Relaxed structures: Pm-3m MgPd(110) on Pca21 ZrO2(110)

8 cells of MgPd(110) on 3 of ZrO2(110), with [1-10] along [1-11]; the film is strained by +0.7% and −0.9% in the plane and +0.3% along its normal. The learned potential PET-MAD placed the film on the substrate, for up to three pairs of terminations. DFT then relaxed up to 6 Å on each side of the interface, with the rest of the substrate held and the rest of the film rigid, and the same atoms of each slab alone.

The interface (48 Mg, 120 O, 48 Pd and 60 Zr atoms), relaxed in r2SCAN+rVV10:
276
Lattice="5.0854 7.3101 0 -10.1708 7.3101 0 0 0 43.2" pbc="T T F"
O -3.87 3.359 6.588
O 1.215 3.359 6.588
O -6.729 7.774 6.62
O -1.644 7.774 6.62
O 3.441 7.774 6.62
O -3.87 10.669 6.588
O -1.233 3.262 6.795
O -6.319 10.572 6.795
O -1.233 10.572 6.795
Zr -5.048 4.946 7.036
Zr 0.037 4.946 7.036
Zr -5.048 12.256 7.036
Zr -0.067 1.582 7.069
O -9.315 6.869 7.129
O -4.23 6.869 7.129
O 0.856 6.869 7.129
Zr -5.152 8.892 7.069
Zr -0.067 8.892 7.069
O -6.859 5.369 7.949
O -1.773 5.369 7.949
O 3.312 5.369 7.949
Zr -2.532 3.383 8.373
Zr -7.601 7.21 8.385
Zr -2.515 7.21 8.385
Zr 2.57 7.21 8.385
Zr -7.617 10.693 8.373
Zr -2.532 10.693 8.373
O -8.891 9.002 8.697
O -3.805 9.002 8.697
O 1.28 9.002 8.697
O -1.24 1.618 8.817
O -4.314 4.556 8.809
O 0.772 4.556 8.809
O -6.326 8.928 8.817
O -1.24 8.928 8.817
O -4.314 11.866 8.809
O -1.823 3.972 10.239
O -8.907 6.861 10.19
O -3.821 6.861 10.19
O 1.264 6.861 10.19
O -6.909 11.282 10.239
O -1.823 11.282 10.239
O -6.36 6.755 10.354
O -1.275 6.755 10.354
O 3.811 6.755 10.354
Zr 0.03 1.262 10.504
Zr -5.055 8.573 10.504
Zr 0.03 8.573 10.504
Zr -5.103 5.088 10.649
Zr -0.018 5.088 10.649
Zr -5.103 12.398 10.649
O 0.712 3.098 11.104
O -4.373 10.408 11.104
O 0.712 10.408 11.104
O -1.833 1.59 11.556
O -6.919 8.9 11.556
O -1.833 8.9 11.556
Zr -7.62 6.93 12.068
Zr -2.534 6.93 12.068
Zr 2.551 6.93 12.068
Zr -2.534 3.395 12.193
Zr -7.62 10.706 12.193
Zr -2.534 10.706 12.193
O -3.814 5.247 12.319
O 1.272 5.247 12.319
O -3.814 12.557 12.319
O -6.357 5.114 12.447
O -1.271 5.114 12.447
O -9.462 8.007 12.414
O -4.376 8.007 12.414
O 0.709 8.007 12.414
O -6.357 12.424 12.447
O -3.814 3.077 13.864
O 1.272 3.077 13.864
O -6.919 7.495 13.897
O -1.833 7.495 13.897
O 3.252 7.494 13.897
O -3.814 10.387 13.864
O -1.271 2.944 13.992
O -6.357 10.254 13.992
O -1.271 10.254 13.992
Zr -5.077 4.796 14.119
Zr 0.008 4.796 14.119
Zr -5.077 12.106 14.119
Zr 0.008 1.261 14.244
Zr -5.077 8.571 14.244
Zr 0.008 8.571 14.244
O -4.376 6.601 14.756
O 0.709 6.601 14.756
O -4.376 13.911 14.756
O -6.919 5.098 15.208
O -1.834 5.098 15.208
O 3.252 5.098 15.208
Zr -2.534 3.129 15.72
Zr -7.62 10.439 15.72
Zr -2.535 10.439 15.72
Zr -7.62 6.904 15.845
Zr -2.534 6.904 15.845
Zr 2.551 6.904 15.845
O -8.899 8.756 15.971
O -3.814 8.756 15.971
O 1.272 8.756 15.971
O -1.271 1.312 16.099
O -4.376 4.205 16.066
O 0.709 4.205 16.066
O -6.357 8.623 16.099
O -1.271 8.623 16.099
O -4.376 11.515 16.066
O -1.833 3.693 17.549
O -8.899 6.585 17.517
O -3.814 6.585 17.517
O 1.272 6.585 17.517
O -6.919 11.003 17.549
O -1.833 11.003 17.549
O -6.357 6.452 17.644
O -1.271 6.452 17.644
O 3.814 6.452 17.644
Zr 0.008 0.994 17.771
Zr -5.077 8.304 17.771
Zr 0.008 8.304 17.771
Zr -5.077 4.769 17.896
Zr 0.008 4.769 17.896
Zr -5.077 12.079 17.896
O 0.709 2.799 18.408
O -4.376 10.109 18.408
O 0.709 10.109 18.408
O -6.922 8.606 18.831
O -1.807 8.617 18.874
O 3.247 8.586 18.863
Zr -7.637 6.61 19.329
Zr -2.536 6.632 19.351
Zr 2.538 6.638 19.369
Zr -2.522 3.123 19.458
Zr -7.611 10.411 19.465
Zr -2.553 10.411 19.504
O 1.283 4.948 19.613
O -3.825 4.969 19.622
O -3.824 12.27 19.591
O -1.261 4.835 19.736
O -9.441 7.724 19.725
O 0.723 7.695 19.747
O -4.332 7.778 19.725
O -6.374 4.793 19.771
O -6.353 12.133 19.796
O -3.821 2.79 21.102
O -6.863 7.188 21.119
O -1.254 2.655 21.169
O 1.263 2.787 21.164
O -1.821 7.108 21.179
O 3.392 7.082 21.232
O -6.389 9.999 21.241
O -3.815 10.207 21.224
O -1.28 9.935 21.346
Zr -5.096 4.465 21.467
Zr 0.029 4.532 21.472
Zr -5.126 11.801 21.51
Zr 0.001 0.976 21.553
Zr -0.061 8.217 21.605
Zr -5.065 8.368 21.56
O -4.47 6.334 22.032
O 0.843 6.29 22.087
O -4.298 13.542 22.076
O -1.762 4.802 22.533
O -1.785 12.111 22.657
Zr -2.573 2.87 22.821
Zr -7.758 10.072 22.933
O -6.74 12.037 22.912
Zr -7.563 6.712 22.959
Zr -2.716 6.554 23.062
Zr 2.589 6.849 23.124
O -3.75 8.471 23.147
O 1.314 8.479 23.122
Zr -2.475 10.148 23.098
O -8.903 8.354 23.175
O -4.282 3.928 23.326
O -6.385 8.418 23.301
O -1.282 1.28 23.392
O 0.802 3.992 23.372
O -1.313 8.095 23.437
O -4.368 10.953 23.665
Mg -6.02 11.572 24.849
Mg 0.851 5.14 25.131
Mg -4.252 9.076 25.099
Mg -4.175 3.7 25.317
Mg -1.234 1.948 25.418
Mg -1.258 7.616 25.412
Mg -9.234 7.416 25.486
Pd -1.682 4.684 25.618
Pd -6.615 8.162 25.608
Pd -3.654 12.163 25.566
Mg -6.296 5.577 25.66
Pd -3.798 6.464 25.731
Pd 1.262 8.251 25.655
Pd 1.543 2.732 25.761
Pd 3.417 6.528 25.758
Pd -1.646 10.221 25.775
Pd -5.262 10.166 27.465
Pd -0.125 6.433 27.579
Pd -2.699 2.824 27.658
Mg -0.141 3.723 27.716
Pd 2.41 4.641 27.658
Pd -7.792 6.479 27.738
Pd -2.723 8.351 27.67
Mg -5.227 12.862 27.738
Pd -0.165 1.008 27.759
Pd -5.191 4.607 27.821
Mg -5.236 7.425 27.787
Mg -0.136 9.193 27.777
Mg -2.662 5.565 27.858
Mg 2.343 7.425 27.892
Mg -7.718 9.164 27.888
Mg -2.756 11.081 27.878
Mg 1.126 5.542 29.919
Mg -1.428 7.384 29.916
Mg -3.982 9.227 29.925
Mg -6.513 11.034 29.916
Mg -1.439 1.912 29.963
Pd 1.102 2.813 30.005
Mg -3.942 3.714 29.983
Pd -1.396 4.632 29.983
Mg -6.511 5.552 29.977
Pd -3.975 6.478 30.007
Pd 3.671 6.462 29.994
Mg -9.059 7.388 29.978
Pd -6.503 8.272 30.027
Pd 1.095 8.298 30.032
Pd -1.417 10.118 30.004
Pd -3.994 11.976 30.011
Pd -0.157 0.983 32.203
Pd -2.7 2.81 32.203
Mg -0.157 3.724 32.203
Pd -5.243 4.638 32.203
Pd 2.385 4.638 32.203
Mg -2.7 5.551 32.203
Pd -7.786 6.465 32.203
Pd -0.157 6.465 32.203
Mg -5.243 7.379 32.203
Mg 2.385 7.379 32.203
Pd -2.7 8.293 32.203
Mg -7.786 9.207 32.203
Mg -0.158 9.207 32.203
Pd -5.243 10.12 32.203
Mg -2.7 11.034 32.203
Mg -5.243 12.862 32.203
Mg -1.429 1.898 34.39
Pd 1.115 2.813 34.425
Mg -3.971 3.726 34.39
Pd -1.428 4.64 34.425
Mg -6.514 5.553 34.39
Mg 1.114 5.553 34.39
Pd -3.97 6.468 34.425
Pd 3.658 6.468 34.425
Mg -9.057 7.381 34.39
Mg -1.429 7.381 34.39
Pd -6.513 8.295 34.425
Pd 1.115 8.295 34.425
Mg -3.971 9.209 34.39
Pd -1.428 10.123 34.425
Mg -6.514 11.036 34.39
Pd -3.97 11.95 34.425
Pd -0.157 0.988 36.491
Pd -2.699 2.816 36.491
Pd -5.242 4.644 36.491
Pd 2.386 4.644 36.491
Pd -7.785 6.471 36.491
Pd -0.157 6.471 36.491
Pd -2.699 8.299 36.491
Pd -5.242 10.126 36.491
Mg -0.157 3.731 36.717
Mg -2.7 5.559 36.717
Mg -5.242 7.386 36.717
Mg 2.386 7.386 36.717
Mg -7.785 9.214 36.717
Mg -0.157 9.214 36.717
Mg -2.7 11.041 36.717
Mg -5.242 12.869 36.717

The strained slab of Pm-3m MgPd(110) alone (48 Mg and 48 Pd atoms), relaxed in r2SCAN+rVV10:
96
Lattice="5.0854 7.3101 0 -10.1708 7.3101 0 0 0 25.6" pbc="T T F"
Mg -1.428 1.891 7.093
Mg -3.971 3.719 7.093
Mg -6.513 5.546 7.093
Mg 1.115 5.546 7.093
Mg -9.056 7.374 7.093
Mg -1.428 7.374 7.093
Mg -3.971 9.201 7.093
Mg -6.513 11.029 7.093
Pd 1.115 2.805 7.397
Pd -1.428 4.632 7.397
Pd -3.971 6.46 7.397
Pd 3.657 6.46 7.397
Pd -6.513 8.287 7.397
Pd 1.115 8.287 7.397
Pd -1.428 10.115 7.397
Pd -3.971 11.942 7.397
Pd -0.158 0.975 9.421
Pd -2.7 2.803 9.421
Pd -5.243 4.63 9.421
Pd 2.385 4.63 9.421
Pd -7.786 6.458 9.421
Pd -0.158 6.458 9.421
Pd -2.7 8.285 9.421
Pd -5.243 10.113 9.421
Mg -0.158 3.716 9.497
Mg -2.7 5.544 9.497
Mg -5.243 7.371 9.497
Mg 2.385 7.371 9.497
Mg -7.786 9.199 9.497
Mg -0.158 9.199 9.497
Mg -2.701 11.027 9.497
Mg -5.243 12.854 9.497
Mg -1.43 1.887 11.666
Pd 1.113 2.801 11.706
Mg -3.973 3.715 11.666
Pd -1.43 4.628 11.706
Mg -6.515 5.542 11.666
Mg 1.113 5.542 11.666
Pd -3.973 6.456 11.706
Pd 3.655 6.456 11.706
Mg -9.058 7.37 11.666
Mg -1.43 7.37 11.666
Pd -6.515 8.283 11.706
Pd 1.113 8.283 11.706
Mg -3.973 9.197 11.666
Pd -1.43 10.111 11.706
Mg -6.515 11.025 11.666
Pd -3.973 11.938 11.706
Pd -0.16 0.971 13.905
Pd -2.702 2.799 13.905
Mg -0.16 3.712 13.905
Pd -5.245 4.626 13.905
Pd 2.383 4.626 13.905
Mg -2.702 5.54 13.905
Pd -7.788 6.454 13.905
Pd -0.16 6.454 13.905
Mg -5.245 7.367 13.905
Mg 2.383 7.367 13.905
Pd -2.702 8.281 13.905
Mg -7.788 9.195 13.905
Mg -0.16 9.195 13.905
Pd -5.245 10.109 13.905
Mg -2.702 11.023 13.905
Mg -5.245 12.85 13.905
Mg -1.431 1.887 16.092
Pd 1.113 2.801 16.127
Mg -3.973 3.714 16.092
Pd -1.43 4.628 16.127
Mg -6.516 5.542 16.092
Mg 1.112 5.542 16.092
Pd -3.973 6.456 16.127
Pd 3.656 6.456 16.127
Mg -9.059 7.37 16.092
Mg -1.431 7.369 16.092
Pd -6.515 8.284 16.127
Pd 1.113 8.284 16.127
Mg -3.973 9.197 16.092
Pd -1.43 10.111 16.127
Mg -6.516 11.024 16.092
Pd -3.973 11.939 16.127
Pd -0.159 0.977 18.193
Pd -2.701 2.804 18.193
Pd -5.244 4.632 18.193
Pd 2.384 4.632 18.193
Pd -7.787 6.459 18.193
Pd -0.159 6.459 18.193
Pd -2.701 8.287 18.193
Pd -5.244 10.114 18.193
Mg -0.159 3.719 18.419
Mg -2.702 5.547 18.419
Mg -5.244 7.375 18.419
Mg 2.384 7.375 18.419
Mg -7.787 9.202 18.419
Mg -0.159 9.202 18.419
Mg -2.702 11.03 18.419
Mg -5.245 12.857 18.419

The interface (48 Mg, 120 O, 48 Pd and 60 Zr atoms), relaxed in r2SCAN+rVV10:
276
Lattice="5.0854 7.3101 0 -10.1708 7.3101 0 0 0 44.8" pbc="T T F"
O -7.349 5.507 6.956
O -2.263 5.507 6.956
O 2.822 5.507 6.956
Zr -2.732 3.627 7.723
Zr 2.353 3.627 7.723
Zr -2.732 10.938 7.723
O -1.233 1.583 7.826
O -6.318 8.893 7.826
O -1.233 8.893 7.826
O -8.799 8.977 7.844
O -3.714 8.977 7.844
O 1.371 8.977 7.844
Zr -7.548 7.285 7.888
Zr -2.463 7.285 7.888
Zr 2.623 7.285 7.888
O -4.513 4.38 7.987
O 0.573 4.38 7.987
O -4.513 11.69 7.987
O -8.927 6.842 9.344
O -3.842 6.842 9.344
O 1.244 6.842 9.344
O -1.921 4.057 9.427
O -7.006 11.367 9.427
O -1.921 11.367 9.427
Zr 0.017 1.344 9.462
O -6.351 6.774 9.52
O -1.265 6.774 9.52
O 3.82 6.774 9.52
Zr -5.069 8.654 9.462
Zr 0.017 8.654 9.462
Zr -5.078 5.056 9.782
Zr 0.008 5.056 9.782
Zr -5.078 12.366 9.782
O 0.665 3.089 10.306
O -4.421 10.399 10.306
O 0.665 10.399 10.306
O -1.873 1.618 10.671
O -6.958 8.928 10.671
O -1.873 8.928 10.671
Zr -7.651 6.98 11.259
Zr -2.566 6.98 11.259
Zr 2.52 6.98 11.259
Zr -2.551 3.383 11.388
Zr -7.636 10.694 11.388
Zr -2.551 10.694 11.388
O -3.811 5.254 11.496
O 1.275 5.254 11.496
O -3.811 12.564 11.496
O -6.359 5.104 11.611
O -1.274 5.104 11.611
O -9.469 8.011 11.565
O -4.384 8.011 11.565
O 0.701 8.011 11.565
O -6.359 12.414 11.611
O -3.814 3.077 13.027
O 1.272 3.077 13.027
O -3.814 10.387 13.027
O -6.919 7.495 13.06
O -1.833 7.495 13.06
O 3.252 7.494 13.06
O -1.271 2.944 13.155
O -6.357 10.254 13.155
O -1.271 10.254 13.155
Zr -5.077 4.796 13.282
Zr 0.008 4.796 13.282
Zr -5.077 12.106 13.282
Zr 0.008 1.261 13.407
Zr -5.077 8.571 13.407
Zr 0.008 8.571 13.407
O -4.376 6.601 13.919
O 0.709 6.601 13.919
O -4.376 13.911 13.919
O -6.919 5.098 14.371
O -1.834 5.098 14.371
O 3.252 5.098 14.371
Zr -2.534 3.129 14.883
Zr -7.62 10.439 14.883
Zr -2.535 10.439 14.883
Zr -7.62 6.904 15.008
Zr -2.534 6.904 15.008
Zr 2.551 6.904 15.008
O -8.899 8.756 15.134
O -3.814 8.756 15.134
O 1.272 8.756 15.134
O -4.376 4.205 15.229
O 0.709 4.205 15.229
O -4.376 11.515 15.229
O -1.271 1.312 15.262
O -6.357 8.623 15.262
O -1.271 8.623 15.262
O -1.833 3.693 16.712
O -8.899 6.585 16.68
O -3.814 6.585 16.68
O 1.272 6.585 16.68
O -6.919 11.003 16.712
O -1.833 11.003 16.712
O -6.357 6.452 16.807
O -1.271 6.452 16.807
O 3.814 6.452 16.807
Zr 0.008 0.994 16.934
Zr -5.077 8.304 16.934
Zr 0.008 8.304 16.934
Zr -5.077 4.769 17.059
Zr 0.008 4.769 17.059
Zr -5.077 12.079 17.059
O 0.709 2.799 17.571
O -4.376 10.109 17.571
O 0.709 10.109 17.571
O -6.919 8.607 18.023
O -1.833 8.607 18.023
O 3.252 8.607 18.023
Zr -7.62 6.637 18.535
Zr -2.534 6.637 18.535
Zr 2.551 6.637 18.535
Zr -2.534 3.102 18.66
Zr -7.62 10.412 18.66
Zr -2.534 10.412 18.66
O -3.814 4.954 18.787
O 1.271 4.954 18.787
O -3.814 12.264 18.787
O -6.357 4.821 18.914
O -1.271 4.821 18.914
O -9.462 7.713 18.882
O -4.376 7.713 18.882
O 0.709 7.713 18.882
O -6.357 12.131 18.914
O -3.806 2.768 20.287
O -1.827 7.135 20.342
O 3.259 7.175 20.33
O -3.82 10.108 20.313
O 1.269 2.818 20.358
O -6.927 7.131 20.406
Zr -5.032 4.496 20.543
O -6.363 9.949 20.517
O -1.28 10.017 20.465
O -1.265 2.744 20.553
Zr 0.057 4.512 20.587
Zr -5.085 11.818 20.578
Zr -0.022 0.945 20.686
Zr -5.121 8.255 20.689
Zr 0 8.287 20.674
O -4.335 6.31 21.126
O 0.704 6.342 21.16
O -4.355 13.639 21.218
O 3.298 4.798 21.66
O -6.639 4.801 22.022
O -1.568 4.904 22.122
Zr -2.526 10.108 22.191
Zr -2.465 2.829 22.274
Zr -7.612 10.219 22.316
O -4.141 4.004 22.417
Zr 2.409 6.517 22.401
Zr -7.674 6.596 22.435
Zr -2.628 6.699 22.361
O -1.279 8.296 22.413
O -3.85 8.487 22.382
O 1.229 8.559 22.443
O 3.687 8.22 22.461
O -8.975 8.547 22.469
O -4.182 11.33 22.506
O 0.886 4.124 22.612
O -6.431 8.296 22.669
O -4.028 6.289 23.833
O 3.759 6.141 23.941
O -1.443 10.211 23.941
Zr -0.164 0.52 24.01
O -1.37 3.031 23.971
Zr -5.274 4.538 23.997
O 1.009 6.506 24.016
O -3.919 13.623 24
Zr -0.4 4.918 24.051
Zr -0.062 8.41 24.138
O -6.894 10.803 24.126
O -6.537 6.167 24.277
O -1.501 6.719 24.322
Zr -5.167 7.916 24.277
Zr -5.082 11.791 24.279
O -4.473 9.751 24.724
O 1.024 10.175 24.882
O -0.851 0.971 25.789
Mg -2.16 2.459 25.78
Mg -7.276 11.017 26.218
Mg -7.192 5.86 26.261
Mg -2.031 7.329 26.372
Mg -4.389 9.578 26.699
Pd 0.449 3.254 26.796
Mg -4.364 3.949 26.821
Mg 0.718 5.891 26.808
Pd -1.813 10.418 26.848
Pd 3.211 6.504 26.935
Pd -4.584 6.716 26.885
Pd -6.93 8.443 26.888
Pd 0.42 8.513 26.927
Pd -4.605 12.253 26.94
Pd -1.785 4.8 26.963
Mg -9.547 7.796 27.004
Pd -5.739 4.983 28.941
Pd -3.111 8.56 28.861
Pd -5.722 10.46 28.938
Pd -3.088 3.049 28.957
Pd 2.005 4.914 28.955
Mg -3.151 5.831 29.006
Pd -8.219 6.738 29.013
Pd -0.636 6.817 28.981
Mg -5.68 7.722 29.045
Mg 1.966 7.681 28.973
Mg -8.238 9.543 28.97
Mg -3.136 11.319 28.974
Pd -0.629 1.363 29.137
Mg -0.566 4.064 29.096
Mg -0.624 9.57 29.067
Mg -5.7 13.218 29.131
Pd 0.711 3.154 31.245
Mg -4.404 4.055 31.176
Mg -6.932 5.881 31.221
Mg 0.692 5.893 31.184
Pd -4.398 6.79 31.22
Mg -9.469 7.707 31.228
Mg -1.869 7.723 31.206
Pd -6.948 8.634 31.235
Pd 0.687 8.622 31.232
Mg -4.4 9.53 31.162
Mg -6.932 11.369 31.22
Pd -4.38 12.259 31.244
Mg -1.88 2.259 31.264
Pd -1.862 4.994 31.25
Pd 3.211 6.831 31.271
Pd -1.874 10.459 31.25
Pd -0.579 1.33 33.448
Pd -3.122 3.157 33.448
Mg -0.579 4.071 33.448
Pd -5.665 4.985 33.448
Pd 1.963 4.985 33.448
Mg -3.122 5.899 33.448
Pd -8.207 6.812 33.448
Pd -0.579 6.812 33.448
Mg -5.665 7.726 33.448
Mg 1.963 7.726 33.448
Pd -3.122 8.64 33.448
Mg -8.207 9.554 33.448
Mg -0.579 9.554 33.448
Pd -5.665 10.467 33.448
Mg -3.122 11.381 33.448
Mg -5.665 13.209 33.448
Mg -1.85 2.245 35.636
Mg -4.393 4.073 35.636
Mg -6.936 5.901 35.636
Mg 0.692 5.901 35.636
Mg -9.479 7.728 35.636
Mg -1.85 7.728 35.636
Mg -4.393 9.556 35.636
Mg -6.936 11.383 35.636
Pd 0.693 3.16 35.67
Pd -1.85 4.987 35.67
Pd -4.392 6.815 35.67
Pd 3.236 6.815 35.67
Pd -6.935 8.642 35.67
Pd 0.693 8.642 35.67
Pd -1.85 10.47 35.67
Pd -4.392 12.297 35.67
Pd -0.578 1.335 37.736
Pd -3.121 3.163 37.736
Pd -5.664 4.99 37.736
Pd 1.964 4.99 37.736
Pd -8.207 6.818 37.736
Pd -0.578 6.818 37.736
Pd -3.121 8.646 37.736
Pd -5.664 10.473 37.736
Mg -0.579 4.078 37.962
Mg -3.121 5.906 37.962
Mg -5.664 7.733 37.962
Mg 1.964 7.733 37.962
Mg -8.207 9.561 37.962
Mg -0.579 9.561 37.962
Mg -3.121 11.388 37.962
Mg -5.664 13.216 37.962
